Relaxed point defects in CuZn2AlS4 (I-4)

Each is one defect in a periodic cell, named by the atoms that it adds and removes. Nearby atoms may have rearranged, and its site needn't be the most stable one. Unless it was free, the lattice is the bulk crystal's, which may come from another functional.

One S vacancy (Al6Cu6S23Zn12, charge +2), relaxed in r2SCAN:
47
Lattice="2.6658 -7.9974 -5.3325 2.6658 7.9974 -5.3325 7.9974 -2.6658 5.3325" pbc="T T T"
Zn 5.287 -2.709 -8.083
Al 8.363 -0.444 -7.573
Zn 4.978 2.985 -7.648
S 3.914 -3.995 -6.683
S 6.605 -1.357 -6.669
S 3.955 1.245 -6.675
Zn 5.64 -4.996 -5.67
Cu 7.979 -2.666 -5.359
Cu 2.675 -2.615 -5.351
Cu 2.693 2.667 -5.383
Zn 5.331 0.019 -5.258
Zn 10.686 0.022 -5.251
Cu 7.998 2.658 -5.307
Zn 5.335 5.317 -5.298
S 11.974 -3.942 -4.007
S 4 -1.371 -3.988
S 9.335 -1.38 -4.007
S 6.675 1.368 -3.993
S 4.026 3.929 -4.004
S 6.641 -3.972 -3.944
Zn 8.036 -5.382 -2.681
Al 10.626 -2.684 -2.691
Al 5.305 -2.643 -2.668
Zn 2.65 0.031 -2.692
Al 5.369 2.652 -2.693
Zn 8 -0.007 -2.644
S 9.35 -9.248 -1.352
S 9.358 -3.99 -1.36
S 4.076 1.335 -1.354
S 9.392 1.361 -1.363
S 6.624 3.987 -1.357
S 6.616 -6.684 -1.31
S 4.066 -3.997 -1.323
S 1.33 -1.354 -1.344
S 6.609 -1.356 -1.347
Cu 10.338 5.051 -0.357
Zn 8.011 -2.646 -0.027
Cu 5.378 0.009 -0.002
Zn 8.007 2.656 -0.027
S 9.321 -6.555 1.331
S 6.697 -4.033 1.3
S 4.009 -1.286 1.325
S 9.326 -1.274 1.31
S 6.706 1.286 1.317
Zn 5.383 -2.706 2.649
Al 8.012 -0.009 2.624
Al 7.977 -5.288 2.655

One S vacancy (Al6Cu6S23Zn12, charge -2), loosely relaxed in r2SCAN:
47
Lattice="2.6658 -7.9974 -5.3325 2.6658 7.9974 -5.3325 7.9974 -2.6658 5.3325" pbc="T T T"
Zn 5.374 -2.617 -8.011
Al 7.845 0.143 -7.754
S 3.914 -3.933 -6.782
S 4.058 1.317 -6.767
S 6.741 -1.458 -6.527
Zn 5.315 -0.039 -5.358
Cu 2.74 2.652 -5.412
Zn 4.632 -5.766 -5.346
Cu 2.948 -7.535 -5.246
Cu 7.953 -2.875 -5.192
S 12.112 -3.792 -4.056
S 6.46 -4.143 -3.999
S 4 -1.386 -3.988
S 9.337 -1.408 -3.987
S 6.626 1.387 -4.002
S 4.044 3.973 -4.021
Zn 3.431 -6.24 -2.966
Zn 7.953 -5.324 -2.672
Al 5.3 -2.74 -2.678
Al 10.706 -2.638 -2.665
Zn 2.682 0.022 -2.657
Zn 7.976 0.003 -2.668
Al 5.304 2.664 -2.659
S 9.344 -9.258 -1.411
S 4.007 -4.031 -1.396
S 9.37 -3.948 -1.375
S 6.568 -1.351 -1.358
S 9.395 1.375 -1.37
S 6.634 3.982 -1.358
S 1.259 -1.271 -1.307
S 3.969 1.426 -1.335
S 6.743 -6.679 -1.213
Zn 2.714 -2.641 -0.057
Cu 10.614 -5.354 -0.001
Cu 5.341 -5.287 -0.018
Zn 7.978 -2.638 -0.015
Cu 5.262 0.04 -0.019
Zn 8.093 2.75 -0.009
Zn 8.111 -7.958 0.119
S 9.32 -1.25 1.303
S 6.694 1.354 1.263
S 6.666 -3.985 1.365
S 3.83 -1.138 1.38
S 9.385 -6.617 1.45
Al 8.044 -5.298 2.64
Zn 5.236 -2.549 2.621
Al 7.974 0.061 2.61

One S vacancy (Al6Cu6S23Zn12, charge -1, atomic moments summing to 0.5 μB), loosely relaxed in r2SCAN:
47
Lattice="2.6658 -7.9974 -5.3325 2.6658 7.9974 -5.3325 7.9974 -2.6658 5.3325" pbc="T T T"
Zn 5.349 -2.635 -8.012
Al 7.783 0.122 -7.949
S 4.036 1.324 -6.753
S 3.931 -3.968 -6.736
S 6.709 -1.381 -6.596
Cu 2.724 2.651 -5.391
Zn 4.865 -5.623 -5.26
Cu 7.949 -2.797 -5.255
Zn 5.302 -0.017 -5.333
Cu 3.093 -7.486 -5.058
S 6.479 -4.107 -4.042
S 12.101 -3.809 -4.044
S 3.987 -1.39 -3.995
S 9.327 -1.4 -3.993
S 6.619 1.383 -3.98
S 4.04 3.962 -4.009
Zn 3.183 -5.933 -2.965
Zn 7.959 -5.336 -2.699
Al 5.295 -2.731 -2.694
Al 10.695 -2.646 -2.675
Zn 7.975 -0.003 -2.659
Zn 2.674 0.01 -2.649
Al 5.307 2.67 -2.64
S 4.009 -4.071 -1.426
S 9.364 -3.97 -1.388
S 6.573 -1.381 -1.364
S 9.397 1.365 -1.362
S 9.43 -9.285 -1.329
S 6.637 -6.693 -1.334
S 1.274 -1.271 -1.271
S 3.978 1.399 -1.316
S 6.638 3.99 -1.344
Zn 2.71 -2.678 -0.051
Zn 8.026 -7.964 0.033
Cu 10.599 -5.361 -0.005
Cu 5.336 -5.32 -0.006
Zn 7.979 -2.669 -0.016
Cu 5.286 0.012 -0.021
Zn 8.09 2.736 -0.005
S 9.318 -1.277 1.306
S 6.706 1.326 1.28
S 9.365 -6.676 1.411
S 6.683 -4.024 1.369
S 3.871 -1.191 1.361
Al 7.995 0.037 2.627
Al 8.061 -5.318 2.668
Zn 5.299 -2.574 2.666

One S vacancy (Al6Cu6S23Zn12, charge -3, atomic moments summing to 0.5 μB), loosely relaxed in r2SCAN:
47
Lattice="2.6658 -7.9974 -5.3325 2.6658 7.9974 -5.3325 7.9974 -2.6658 5.3325" pbc="T T T"
Al 7.593 0.052 -8.084
Zn 5.347 -2.609 -8.018
S 3.906 -3.922 -6.784
S 3.957 1.312 -6.697
S 6.713 -1.462 -6.544
Zn 5.309 -0.036 -5.38
Cu 2.679 2.665 -5.361
Zn 4.686 -5.67 -5.231
Cu 7.977 -2.834 -5.225
Cu 3.436 -7.64 -4.72
S 6.49 -4.081 -4.008
S 12.083 -3.795 -4.044
S 3.989 -1.377 -3.984
S 9.344 -1.396 -4.011
S 6.636 1.392 -4.038
S 4.044 3.98 -4.023
Zn 3.369 -5.966 -2.802
Zn 7.894 -5.365 -2.674
Al 5.308 -2.707 -2.681
Al 10.68 -2.644 -2.667
Zn 7.999 0.02 -2.708
Al 5.326 2.666 -2.683
Zn 2.673 0.027 -2.612
S 9.405 -9.307 -1.359
S 6.575 -6.764 -1.397
S 4.026 -3.955 -1.353
S 9.332 -3.972 -1.397
S 6.605 -1.33 -1.383
S 4.015 1.437 -1.356
S 9.386 1.379 -1.373
S 6.647 3.979 -1.366
S 1.253 -1.311 -1.328
Cu 5.37 -5.326 -0.072
Zn 8.026 -7.949 -0.044
Cu 10.602 -5.347 -0.003
Zn 2.713 -2.588 -0.026
Zn 7.98 -2.646 -0.024
Cu 5.281 0.032 -0.038
Zn 8.082 2.748 0.011
S 6.684 -4.031 1.328
S 9.294 -1.268 1.332
S 6.69 1.337 1.278
S 9.315 -6.654 1.364
S 3.94 -1.213 1.375
Al 8.058 -5.326 2.621
Zn 5.321 -2.576 2.635
Al 7.962 0.042 2.651

One Al vacancy (Al5Cu6S24Zn12, charge -3), relaxed in r2SCAN:
47
Lattice="2.6658 -7.9974 -5.3325 2.6658 7.9974 -5.3325 7.9974 -2.6658 5.3325" pbc="T T T"
Zn 5.41 -2.735 -8.079
Al 7.998 -0.034 -7.993
Zn 5.339 2.659 -7.952
S 3.96 -4.019 -6.668
S 6.708 -1.327 -6.677
S 3.944 1.307 -6.654
Zn 5.393 -5.421 -5.394
Cu 8.063 -2.681 -5.352
Zn 5.433 0.046 -5.274
Zn 10.655 -0.021 -5.328
Cu 7.98 2.603 -5.323
Cu 2.669 2.734 -5.317
Zn 5.223 5.286 -5.241
S 4.017 -6.713 -3.963
S 6.623 -3.936 -3.996
S 11.982 -3.947 -3.964
S 4.018 -1.381 -4.005
S 9.358 -1.367 -3.956
S 6.626 1.411 -3.992
S 4.019 3.915 -3.978
Zn 8.003 -5.333 -2.729
Al 5.312 -2.66 -2.666
Al 10.683 -2.654 -2.666
Zn 7.919 0.097 -2.747
Al 10.634 2.669 -2.663
Zn 2.734 0.059 -2.578
Zn 7.909 5.266 -2.558
S 9.392 -9.285 -1.354
S 6.647 -6.687 -1.372
S 9.365 -3.973 -1.358
S 1.277 -1.357 -1.369
S 6.62 -1.358 -1.354
S 4.063 1.365 -1.355
S 9.355 1.363 -1.359
S 4.037 -3.957 -1.325
S 6.588 3.956 -1.343
Zn 7.958 2.765 -0.066
Cu 10.663 -5.336 -0.008
Zn 7.972 -2.658 0.01
Cu 0.003 -0.004 -0.002
Cu 5.269 0.013 -0.028
S 6.673 -4.043 1.337
S 9.303 -1.294 1.335
S 6.709 1.28 1.317
S 9.303 -6.625 1.351
S 3.981 -1.3 1.357
Al 8.021 0.02 2.652

One Al vacancy (Al5Cu6S24Zn12, charge -2, atomic moments summing to 0.8 μB), relaxed in r2SCAN:
47
Lattice="2.6658 -7.9974 -5.3325 2.6658 7.9974 -5.3325 7.9974 -2.6658 5.3325" pbc="T T T"
Zn 5.394 -2.743 -8.054
Al 7.99 -0.026 -7.995
Zn 5.343 2.669 -7.969
S 3.963 -4.023 -6.659
S 6.704 -1.33 -6.671
S 3.95 1.304 -6.665
Zn 5.388 -5.432 -5.385
Cu 8.059 -2.682 -5.361
Zn 10.667 -0.019 -5.322
Zn 5.414 0.05 -5.26
Cu 7.987 2.6 -5.337
Zn 5.248 5.289 -5.258
S 4.009 -6.717 -3.964
S 11.988 -3.955 -3.959
S 6.626 -3.946 -3.995
S 4.014 -1.377 -4.003
S 9.359 -1.38 -3.964
S 6.657 1.415 -4.004
S 3.987 3.921 -4.013
Zn 8.003 -5.335 -2.717
Al 5.316 -2.655 -2.675
Al 10.679 -2.673 -2.66
Zn 7.926 0.077 -2.732
Al 10.647 2.682 -2.663
Zn 2.731 0.053 -2.572
Zn 7.917 5.286 -2.572
S 9.388 -9.29 -1.353
S 6.644 -6.695 -1.363
S 9.359 -3.98 -1.351
S 1.283 -1.355 -1.356
S 6.62 -1.349 -1.356
S 4.069 1.369 -1.363
S 9.357 1.367 -1.351
S 6.591 3.963 -1.353
S 4.046 -3.957 -1.333
Cu 10.664 -5.336 -0.006
Zn 7.973 -2.658 0.011
Cu 5.273 0.024 -0.029
Cu 10.66 0.061 -0.005
Zn 7.953 2.768 -0.05
Cu 10.66 5.326 -0.003
S 6.669 -4.037 1.344
S 3.968 -1.292 1.35
S 9.301 -1.296 1.344
S 6.709 1.286 1.322
S 9.3 -6.619 1.355
Al 8.017 0.022 2.662

One interstitial S atom (Al6Cu6S25Zn12, charge -2), loosely relaxed in r2SCAN:
49
Lattice="2.6658 -7.9974 -5.3325 2.6658 7.9974 -5.3325 7.9974 -2.6658 5.3325" pbc="T T T"
Zn 5.294 2.507 -7.991
Al 8.045 -0.089 -7.893
Zn 5.543 -2.91 -7.714
S 3.922 1.151 -6.699
S 6.729 -1.345 -6.565
S 4.13 -4.179 -6.325
Zn 5.307 5.261 -5.351
Cu 2.671 -2.771 -5.261
Zn 5.28 -0.051 -5.286
Cu 8.05 2.566 -5.326
Cu 7.992 -2.722 -5.221
Zn 10.78 -0.444 -5.184
Zn 5.475 -5.503 -5.113
S 11.588 -2.618 -4.753
S 6.61 1.355 -3.975
S 4.018 3.871 -4.028
S 4.089 -6.85 -3.901
S 3.996 -1.42 -3.929
S 6.681 -4.018 -3.839
S 9.066 -1.378 -3.731
S 11.571 -5.219 -3.405
Al 10.626 -2.865 -2.783
Zn 2.584 0.079 -2.734
Al 10.661 2.582 -2.702
Al 5.332 2.664 -2.683
Al 5.286 -2.741 -2.615
Zn 8.016 -5.467 -2.543
Zn 7.817 0.005 -2.52
S 9.634 -8.978 -1.741
S 1.321 -1.418 -1.416
S 4.018 1.331 -1.4
S 9.333 1.364 -1.362
S 6.581 4.064 -1.428
S 4.019 -4.104 -1.32
S 6.697 -6.874 -1.204
S 9.357 -4.049 -1.234
S 6.49 -1.43 -1.236
Cu 0.255 0.236 -0.373
Cu 10.695 -0.036 -0.138
Zn 7.901 2.734 -0.111
Zn 8.015 -2.648 0.041
Cu 5.101 -0.113 -0.009
S 6.404 1.291 1.123
S 9.323 -1.161 1.263
S 9.291 -6.755 1.366
S 6.699 -4.084 1.351
S 3.904 -1.402 1.383
Al 8.181 0.558 2.445
Zn 5.509 -2.541 2.699

One interstitial S atom (Al6Cu6S25Zn12, charge -1, atomic moments summing to 0.7 μB), relaxed in r2SCAN:
49
Lattice="2.6658 -7.9974 -5.3325 2.6658 7.9974 -5.3325 7.9974 -2.6658 5.3325" pbc="T T T"
Zn 5.299 2.579 -7.979
Al 8.025 -0.082 -7.919
Zn 5.607 -2.988 -7.684
S 3.929 1.165 -6.736
S 6.745 -1.354 -6.579
S 4.089 -4.223 -6.305
Cu 2.661 -2.737 -5.28
Cu 8.03 -2.721 -5.258
Zn 5.285 -0.052 -5.318
Zn 10.667 -0.138 -5.276
Cu 8.002 2.641 -5.312
Zn 5.296 5.277 -5.338
Zn 5.492 -5.526 -5.107
S 11.691 -3.157 -4.792
S 4.016 3.833 -4.05
S 3.991 -1.397 -3.954
S 6.631 1.327 -4.01
S 4.053 -6.818 -3.891
S 6.681 -3.978 -3.889
S 9.268 -1.385 -3.883
S 11.589 -5.209 -3.222
Al 10.694 -2.889 -2.789
Zn 2.594 0.067 -2.729
Al 5.325 2.607 -2.712
Al 10.642 2.631 -2.671
Zn 8.02 -5.387 -2.58
Al 5.301 -2.698 -2.641
Zn 7.943 -0.021 -2.632
S 9.467 -9.032 -1.541
S 1.322 -1.384 -1.401
S 4.024 1.307 -1.386
S 6.539 3.993 -1.442
S 6.625 -6.749 -1.271
S 4.018 -4.039 -1.338
S 6.567 -1.385 -1.312
S 9.339 1.355 -1.347
S 9.343 -3.992 -1.248
Cu 0.237 0.27 -0.306
Cu 10.653 -0.088 -0.117
Zn 7.932 2.71 -0.073
Zn 7.987 -2.632 0.045
Cu 5.179 -0.112 -0.023
S 6.445 1.273 1.184
S 9.26 -1.168 1.335
S 9.286 -6.685 1.379
S 6.673 -4.049 1.369
S 3.917 -1.376 1.367
Al 8.103 0.449 2.563
Zn 5.406 -2.599 2.731

One interstitial Al atom (Al7Cu6S24Zn12, charge +3), loosely relaxed in r2SCAN:
49
Lattice="2.6658 -7.9974 -5.3325 2.6658 7.9974 -5.3325 7.9974 -2.6658 5.3325" pbc="T T T"
Zn 5.632 -2.691 -7.991
Al 7.997 -0.008 -7.993
S 3.96 -4.065 -6.743
S 4.002 1.375 -6.661
S 6.728 -1.28 -6.629
Cu 2.674 -2.654 -5.321
Cu 8.013 -2.649 -5.338
Zn 5.327 0.025 -5.31
Cu 7.972 2.662 -5.338
Zn 5.437 -5.473 -5.171
S 3.982 -6.732 -3.965
S 6.612 -3.884 -4.036
S 4.015 -1.37 -4.014
S 9.324 -1.321 -4.043
S 6.64 1.388 -3.998
S 4.053 3.921 -4.049
S 11.912 -3.999 -3.902
Zn 2.701 -5.264 -2.659
Al 5.303 -2.633 -2.659
Al 10.666 -2.42 -2.679
Zn 7.989 0.044 -2.697
Al 5.331 2.649 -2.688
Zn 7.964 5.298 -2.673
Zn 7.709 -5.278 -2.636
Al 10.662 -5.334 -2.59
Zn 2.673 -0.059 -2.643
S 9.372 -3.925 -1.422
S 6.649 -1.334 -1.363
S 9.413 1.32 -1.364
S 4.019 1.367 -1.352
S 9.335 -9.381 -1.299
S 6.587 -6.698 -1.307
S 4.074 -3.961 -1.337
S 1.301 -1.389 -1.331
S 6.568 3.992 -1.346
Zn 7.997 2.653 -0.242
Cu 5.22 -0.097 -0.126
Cu 0.114 0.04 -0.088
Zn 8.019 -7.959 -0.001
Zn 2.717 -2.66 -0.004
Cu 10.661 -0.008 -0.005
Zn 7.815 -2.577 0.15
S 9.332 -6.605 1.319
S 9.355 -1.347 1.306
S 6.648 -4.086 1.354
S 3.998 -1.273 1.359
S 6.745 1.312 1.446
Al 8.017 -5.333 2.652
Al 8.01 -0.242 2.681

One interstitial Al atom (Al7Cu6S24Zn12, charge +2, atomic moments summing to 0.5 μB), loosely relaxed in r2SCAN:
49
Lattice="2.6658 -7.9974 -5.3325 2.6658 7.9974 -5.3325 7.9974 -2.6658 5.3325" pbc="T T T"
Zn 5.517 -2.654 -8.01
Al 7.985 -0.012 -7.975
S 4.016 -4.182 -6.676
S 3.98 1.35 -6.677
S 6.706 -1.3 -6.64
Cu 2.668 -2.661 -5.33
Cu 7.99 -2.663 -5.33
Zn 5.317 0.017 -5.324
Cu 7.985 2.67 -5.336
Zn 5.42 -5.507 -5.237
S 11.959 -3.905 -4.078
S 3.985 -6.749 -3.955
S 6.607 -3.927 -4.025
S 4.022 -1.388 -4.026
S 9.32 -1.343 -4.023
S 6.637 1.389 -4.014
S 4.023 3.947 -4.029
Zn 2.699 -5.281 -2.666
Al 5.316 -2.637 -2.662
Al 10.664 -2.509 -2.682
Zn 2.704 -0.048 -2.676
Zn 7.973 0.036 -2.697
Al 5.323 2.654 -2.697
Zn 7.957 5.318 -2.662
Zn 7.749 -5.288 -2.627
Al 10.736 -5.288 -2.535
S 9.27 -3.871 -1.36
S 1.317 -1.375 -1.355
S 4.071 1.33 -1.354
S 9.409 1.328 -1.375
S 6.559 3.988 -1.35
S 9.336 -9.363 -1.317
S 6.594 -6.707 -1.3
S 4.066 -3.958 -1.339
S 6.593 -1.289 -1.344
Zn 8.015 2.678 -0.233
Cu 0.085 0.021 -0.087
Zn 8.021 -7.979 0.011
Zn 2.706 -2.645 0
Cu 5.293 -0.009 0.014
Cu 10.664 -0.007 -0.007
Zn 7.818 -2.599 0.072
S 9.326 -6.607 1.32
S 9.349 -1.359 1.295
S 6.637 -4.064 1.37
S 3.989 -1.266 1.369
S 6.797 1.338 1.47
Al 8.015 -5.322 2.646
Al 8.052 -0.245 2.698

S in place of one Cu atom (Al6Cu5S25Zn12, charge +1), loosely relaxed in r2SCAN:
48
Lattice="2.6658 -7.9974 -5.3325 2.6658 7.9974 -5.3325 7.9974 -2.6658 5.3325" pbc="T T T"
Zn 5.47 -2.806 -7.895
Al 8.073 -0.107 -7.948
Zn 5.24 2.79 -7.872
S 3.929 -4.044 -6.687
S 6.733 -1.342 -6.637
S 3.967 1.31 -6.627
Zn 5.347 -5.352 -5.418
Cu 7.994 2.649 -5.351
Cu 7.992 -2.733 -5.301
Zn 5.35 -0.01 -5.299
Zn 10.63 0.003 -5.347
Cu 2.674 2.683 -5.33
S 12.93 -2.305 -4.729
S 6.608 -4.017 -4.003
S 4.031 -1.401 -4.02
S 9.356 -1.415 -4.007
S 6.681 1.359 -3.994
S 4.064 3.942 -4.014
S 4.019 -6.67 -3.813
S 11.973 -4.01 -3.806
Zn 8.011 -5.346 -2.685
Al 5.331 -2.669 -2.684
Zn 2.654 -0.034 -2.711
Zn 8.02 -0.019 -2.666
Al 5.363 2.644 -2.689
Al 10.608 -2.612 -2.571
S 9.229 -9.176 -1.567
S 6.597 -6.672 -1.369
S 1.323 -1.398 -1.439
S 6.621 -1.353 -1.364
S 4.044 1.336 -1.384
S 9.427 1.345 -1.382
S 6.634 4.004 -1.377
S 4.072 -3.961 -1.322
S 9.348 -3.993 -1.326
Zn 2.648 -2.636 -0.064
Zn 8.025 2.654 -0.142
Cu 10.666 -5.335 -0.011
Zn 7.966 -2.662 -0.001
Cu 5.37 0.038 -0.026
S 9.317 -6.654 1.284
S 6.692 -4.081 1.297
S 3.979 -1.271 1.268
S 9.321 -1.29 1.295
S 6.733 1.365 1.265
Zn 5.315 -2.708 2.541
Al 8.042 -5.335 2.609
Al 8.016 0.023 2.559

S in place of one Zn atom (Al6Cu6S25Zn11, charge +2), loosely relaxed in r2SCAN:
48
Lattice="2.6658 -7.9974 -5.3325 2.6658 7.9974 -5.3325 7.9974 -2.6658 5.3325" pbc="T T T"
S 5.335 2.249 -8.092
Zn 5.328 -2.685 -8.015
Al 8.056 -0.102 -7.899
S 3.927 -3.993 -6.685
S 3.977 1.214 -6.684
S 6.689 -1.354 -6.643
Zn 5.35 -5.224 -5.375
Cu 2.748 2.599 -5.385
Cu 7.998 -2.699 -5.311
Zn 5.31 5.341 -5.31
Zn 5.419 -0.057 -5.228
S 3.982 -6.865 -3.979
S 11.983 -3.969 -4.007
S 6.629 -3.948 -3.964
S 4.003 -1.378 -3.983
S 9.35 -1.358 -4.019
S 6.668 1.4 -3.96
S 4.02 3.935 -3.986
Al 10.599 -2.725 -2.762
Zn 7.977 -5.367 -2.684
Zn 8.031 0.022 -2.651
Zn 7.967 5.338 -2.655
Al 5.345 -2.624 -2.647
Zn 2.667 0.01 -2.65
Al 5.331 2.667 -2.637
S 9.366 -9.284 -1.353
S 9.331 -3.955 -1.369
S 6.57 -6.656 -1.335
S 1.296 -1.329 -1.322
S 6.628 -1.3 -1.336
S 9.425 1.34 -1.334
S 4.011 1.368 -1.305
S 6.628 3.97 -1.32
S 4.144 -3.871 -1.22
Zn 7.99 -7.945 -0.022
Cu 10.608 -5.289 -0.05
Cu 5.322 -5.231 0.039
Zn 7.964 -2.634 -0.002
Cu 5.335 0.032 0.004
Zn 8.013 2.633 -0.02
S 9.208 -6.424 1.204
S 3.985 -1.273 1.343
S 9.349 -1.284 1.308
S 6.693 1.293 1.337
S 6.679 -3.995 1.369
Al 8.005 -0.002 2.635
Al 7.982 -5.286 2.683
Cu 7.958 -2.665 5.284

S in place of one Zn atom (Al6Cu6S25Zn11, charge +1, atomic moments summing to 0.8 μB), loosely relaxed in r2SCAN:
48
Lattice="2.6658 -7.9974 -5.3325 2.6658 7.9974 -5.3325 7.9974 -2.6658 5.3325" pbc="T T T"
Zn 5.322 -2.672 -8.046
Al 8.029 -0.063 -7.938
S 5.7 2.164 -7.669
S 3.926 -3.984 -6.709
S 6.678 -1.345 -6.675
S 3.863 1.17 -6.65
Zn 5.312 -5.246 -5.375
Cu 7.975 -2.692 -5.345
Zn 5.352 -0.047 -5.28
S 3.994 -6.808 -3.993
S 6.622 -3.959 -3.985
S 11.953 -3.969 -4.034
S 3.995 -1.373 -3.981
S 9.324 -1.377 -4.034
S 6.635 1.394 -3.993
S 4.012 3.943 -4.022
Al 10.583 -2.724 -2.753
Zn 7.968 -5.356 -2.668
Al 5.381 -2.585 -2.673
Zn 2.65 0.015 -2.655
Zn 8.039 0.042 -2.683
Al 5.314 2.672 -2.669
Zn 7.981 5.346 -2.654
S 9.366 -9.279 -1.358
S 6.662 -1.272 -1.356
S 9.406 1.37 -1.359
S 6.603 3.98 -1.356
S 6.591 -6.677 -1.328
S 9.328 -3.981 -1.349
S 1.288 -1.328 -1.327
S 4.009 1.374 -1.324
S 4.204 -3.799 -1.23
Cu 10.684 -0.032 -0.055
Zn 8.011 -7.967 0.021
Cu 5.341 -5.282 0.027
Cu 10.592 -5.339 -0.004
Zn 2.657 -2.636 0.016
Zn 7.967 -2.631 -0.004
Cu 5.33 0.023 -0.019
Zn 7.978 2.644 -0.05
S 9.258 -6.545 1.295
S 3.988 -1.268 1.344
S 9.324 -1.274 1.319
S 6.677 1.301 1.328
S 6.683 -3.997 1.361
Al 8.01 -5.301 2.647
Al 7.987 0.008 2.633
Cu 7.956 -2.661 5.289

S in place of one Al atom (Al5Cu6S25Zn12, charge +1), loosely relaxed in r2SCAN:
48
Lattice="2.6658 -7.9974 -5.3325 2.6658 7.9974 -5.3325 7.9974 -2.6658 5.3325" pbc="T T T"
Zn 5.299 -2.655 -7.997
Al 7.987 -0.006 -8.003
S 3.958 -4.024 -6.67
S 6.703 -1.33 -6.686
S 3.943 1.319 -6.688
Zn 5.31 -0.014 -5.372
Zn 5.305 -5.292 -5.278
Cu 2.68 -2.662 -5.334
Cu 8.018 -2.67 -5.33
S 6.744 1.34 -4.088
S 3.912 4.008 -4.102
S 4.009 -6.717 -3.989
S 6.654 -3.943 -3.967
S 11.975 -3.935 -3.998
S 4.029 -1.365 -3.993
S 9.36 -1.387 -4.004
Zn 2.658 -5.325 -2.669
Al 10.656 -2.676 -2.667
Al 5.334 -2.65 -2.663
Zn 2.655 -0.006 -2.685
Zn 8.018 -0.032 -2.659
S 5.329 2.616 -2.661
Zn 8.004 5.325 -2.663
Zn 8.012 -5.326 -2.643
S 4.048 -3.974 -1.354
S 1.276 -1.336 -1.356
S 9.355 1.372 -1.368
S 9.367 -9.318 -1.334
S 6.629 -6.702 -1.348
S 9.378 -3.972 -1.326
S 6.628 -1.346 -1.333
S 4.024 1.298 -1.233
S 6.635 4.008 -1.245
Zn 8.017 -7.991 0.015
Cu 5.352 -5.349 -0.036
Zn 2.659 -2.657 -0.045
Zn 8.014 -2.655 0.019
Cu 5.309 -0.029 0.026
Cu 10.65 0.037 -0.041
Zn 8.018 2.632 0.055
S 9.317 -6.605 1.341
S 6.677 -4.039 1.33
S 3.959 -1.32 1.35
S 9.321 -1.267 1.348
S 6.679 1.27 1.357
Al 7.999 -5.32 2.649
Al 7.994 -0.01 2.684
Cu 7.998 -2.661 5.324

Cu in place of one S atom (Al6Cu7S23Zn12, charge +3), relaxed in r2SCAN:
48
Lattice="2.6658 -7.9974 -5.3325 2.6658 7.9974 -5.3325 7.9974 -2.6658 5.3325" pbc="T T T"
Zn 5.249 -2.733 -8.109
Al 8.351 -0.559 -7.552
Zn 4.908 2.996 -7.649
S 3.867 -3.997 -6.707
S 6.548 -1.389 -6.672
S 3.929 1.241 -6.7
Zn 5.584 -5.01 -5.717
Cu 8.047 -2.605 -5.461
Zn 5.299 0.03 -5.291
Cu 7.976 2.649 -5.259
Zn 10.786 -0.109 -5.162
Zn 5.224 5.376 -5.211
S 11.954 -3.958 -4.029
S 6.599 -3.939 -3.982
S 9.306 -1.403 -3.997
S 3.945 -1.336 -4.032
S 6.64 1.356 -4.011
S 3.983 3.894 -4.013
Zn 8.173 -5.402 -2.68
Al 10.621 -2.707 -2.705
Al 5.256 -2.533 -2.703
Zn 2.614 0.046 -2.708
Zn 7.974 0.003 -2.657
Al 5.335 2.633 -2.704
Zn 8.024 5.262 -2.699
Cu 5.645 -5.174 -2.371
S 9.338 -9.286 -1.383
S 1.319 -1.362 -1.366
S 6.59 -1.342 -1.358
S 4.042 1.325 -1.361
S 9.373 1.347 -1.383
S 6.606 3.958 -1.38
S 6.651 -6.809 -1.269
S 9.348 -3.977 -1.346
S 4.008 -3.939 -1.342
Cu 10.329 5.028 -0.373
Cu 10.663 -0.018 -0.082
Zn 7.999 2.647 -0.052
Cu 10.65 -5.295 -0.034
Zn 7.978 -2.638 -0.031
Cu 5.338 0.004 -0.026
S 9.305 -6.55 1.315
S 6.685 -4.037 1.288
S 4.003 -1.3 1.312
S 9.302 -1.278 1.285
S 6.694 1.258 1.275
Al 7.954 -5.296 2.649
Al 7.992 -0.03 2.603

Cu in place of one S atom (Al6Cu7S23Zn12, charge -1), loosely relaxed in r2SCAN:
48
Lattice="2.6658 -7.9974 -5.3325 2.6658 7.9974 -5.3325 7.9974 -2.6658 5.3325" pbc="T T T"
Zn 5.349 -2.571 -8.043
Al 7.868 0.18 -7.76
Zn 6.007 2.148 -7.212
S 3.923 -3.934 -6.813
S 6.738 -1.408 -6.561
S 3.923 1.281 -6.529
Zn 4.825 -5.805 -5.708
Zn 5.305 -0.126 -5.272
Cu 8.026 2.658 -5.304
Cu 7.947 -2.837 -5.214
Zn 10.729 0.009 -5.233
S 12.115 -3.752 -4.076
S 6.477 -4.13 -4.019
S 3.992 -1.479 -3.991
S 9.339 -1.416 -3.979
S 6.634 1.363 -4.002
S 4.034 3.999 -4.005
Cu 3.749 -6.777 -3.916
Zn 7.978 -5.298 -2.71
Al 5.359 -2.732 -2.687
Al 10.722 -2.636 -2.661
Zn 2.681 -0.017 -2.739
Al 5.337 2.691 -2.69
Zn 8.014 -0.002 -2.644
S 9.27 -9.212 -1.501
S 9.402 -3.979 -1.383
S 1.306 -1.39 -1.441
S 6.606 -1.35 -1.363
S 4.059 1.338 -1.443
S 9.397 1.384 -1.371
S 6.632 4.014 -1.381
S 6.735 -6.645 -1.239
S 4.099 -3.822 -1.16
Cu 0.28 0.357 -0.525
Cu 10.595 -5.412 -0.009
Zn 7.999 -2.678 -0.047
Cu 5.301 0.022 -0.018
Cu 10.638 0.055 0.024
Zn 8.099 2.785 -0.027
Zn 2.639 -2.517 0.075
S 6.697 1.385 1.222
S 9.281 -1.271 1.309
S 9.418 -6.742 1.425
S 6.706 -4.02 1.358
S 3.85 -1.083 1.401
Al 8.061 -5.401 2.569
Zn 5.232 -2.586 2.561
Al 7.956 0.084 2.564
